Relaxed structures: P-1 In4Sn3O12(001) on Fm-3m Na2Se(111)

2 cells of In4Sn3O12(001) on 4 of Na2Se(111), with [110] along [1-21]; the film is strained by +2.6% and +0.2% in the plane and −1.2% along its normal. The learned potential PET-MAD placed the film on the substrate, for up to three pairs of terminations. DFT then relaxed up to 6 Å on each side of the interface, with the rest of the substrate held and the rest of the film rigid, and the same atoms of each slab alone.

The strained slab of P-1 In4Sn3O12(001) alone (32 In, 96 O and 24 Sn atoms), relaxed in r2SCAN+rVV10:
152
Lattice="0 8.2494 0 -9.5255 0 0 0 0 38.4" pbc="T T F"
O -4.576 2.127 7.351
O -9.339 6.252 7.351
In -5.798 0.619 7.943
O -7.873 0.714 7.896
In -1.036 4.743 7.943
O -3.111 4.839 7.896
Sn -4.5 3.547 8.731
Sn -9.263 7.672 8.732
O -1.649 0.11 8.803
O -6.412 4.235 8.802
O -0.367 3.061 8.861
O -5.13 7.185 8.861
In -7.861 2.594 9.246
In -3.099 6.718 9.246
O -5.974 1.73 9.76
O -1.211 5.855 9.76
O -9.019 0.937 10.267
In -1.485 1.765 10.251
O -3.493 2.434 10.31
O -4.256 5.061 10.267
In -6.247 5.889 10.251
O -8.255 6.559 10.31
O -8.06 3.784 11.017
O -3.297 7.908 11.016
Sn -4.819 1.014 11.234
Sn -0.056 5.139 11.234
O -1.502 3.803 11.694
O -6.265 7.928 11.694
In -8.443 0.024 12.004
In -3.68 4.149 12.004
O -1.333 1.18 12.413
O -5.311 2.622 12.383
O -6.096 5.305 12.413
O -0.548 6.747 12.383
Sn -7.085 3.584 12.845
Sn -2.323 7.709 12.845
O -4.129 0.353 13.334
O -8.099 1.814 13.268
O -8.892 4.478 13.334
O -3.336 5.938 13.268
In -0.963 3.004 13.615
In -5.726 7.129 13.615
O -3.17 3.338 13.907
O -7.933 7.463 13.907
In -4.596 1.962 14.649
In -9.358 6.087 14.649
O -6.348 3.285 14.747
O -1.586 7.41 14.747
Sn -7.966 0.983 15.179
Sn -3.204 5.108 15.179
O -6.01 0.425 15.326
O -0.407 1.809 15.277
O -1.248 4.55 15.326
O -5.17 5.934 15.277
O -3.414 0.928 16.266
O -4.256 3.669 16.311
O -8.177 5.053 16.266
O -9.019 7.793 16.311
Sn -1.456 0.372 16.413
Sn -6.219 4.497 16.413
O -7.843 2.191 16.848
O -3.08 6.315 16.848
In -0.068 3.516 16.938
In -4.83 7.641 16.938
O -1.492 2.141 17.685
O -6.255 6.266 17.685
In -3.7 2.474 17.973
In -8.462 6.598 17.973
O -5.294 0.994 18.263
O -6.089 3.665 18.322
O -0.531 5.119 18.263
O -1.326 7.79 18.322
Sn -7.082 1.888 18.75
Sn -2.319 6.013 18.75
O -8.183 0.172 19.122
O -3.42 4.297 19.122
O -8.815 2.894 19.352
O -4.052 7.019 19.352
In -0.863 1.309 19.566
In -5.626 5.434 19.566
O -3.089 1.582 19.863
O -7.852 5.707 19.863
Sn -4.52 0.346 20.646
O -6.282 1.537 20.628
Sn -9.283 4.471 20.646
O -1.519 5.662 20.628
In -3.153 3.53 21.146
In -7.915 7.655 21.146
O -0.381 0.322 21.327
O -1.119 2.967 21.322
O -5.144 4.447 21.327
O -5.882 7.092 21.322
O -4.232 1.894 22.201
O -8.255 3.374 22.206
O -8.995 6.019 22.201
O -3.492 7.499 22.206
In -6.22 2.81 22.381
In -1.458 6.934 22.381
O -7.86 0.673 22.903
Sn -0.091 1.871 22.878
O -3.097 4.798 22.903
Sn -4.854 5.996 22.878
O -1.521 0.635 23.663
O -6.284 4.76 23.663
In -3.745 0.904 23.959
In -8.508 5.029 23.959
O -0.557 3.443 24.182
O -5.32 7.568 24.182
O -5.957 2.042 24.405
O -1.194 6.166 24.405
Sn -7.054 0.325 24.778
Sn -2.291 4.45 24.778
O -3.286 2.673 25.204
O -8.049 6.798 25.204
O -8.842 1.212 25.27
O -4.079 5.337 25.27
In -5.676 3.864 25.551
In -0.913 7.988 25.551
O -3.107 0.071 25.841
O -7.87 4.196 25.841
In -9.31 2.83 26.59
In -4.547 6.955 26.59
O -6.262 0.057 26.686
O -1.499 4.182 26.686
Sn -3.197 1.823 27.075
Sn -7.96 5.948 27.075
O -5.124 2.69 27.196
O -0.361 6.815 27.196
O -1.225 1.33 27.318
O -5.988 5.454 27.318
O -8.113 1.761 28.125
O -3.35 5.885 28.125
O -4.204 0.417 28.262
O -8.967 4.542 28.262
Sn -6.156 1.268 28.425
Sn -1.394 5.392 28.425
O -3.077 3.015 28.739
O -7.84 7.14 28.739
In -0.002 0.238 28.806
In -4.765 4.362 28.806
O -6.187 3.014 29.596
O -1.424 7.139 29.596
In -8.226 3.468 29.928
In -3.463 7.593 29.928
O -6.099 0.254 30.257
O -0.078 1.852 30.302
Sn -1.968 2.518 30.344
O -1.337 4.379 30.257
O -4.841 5.976 30.302
Sn -6.731 6.643 30.344
O -2.977 1.047 31.066
O -7.74 5.172 31.066
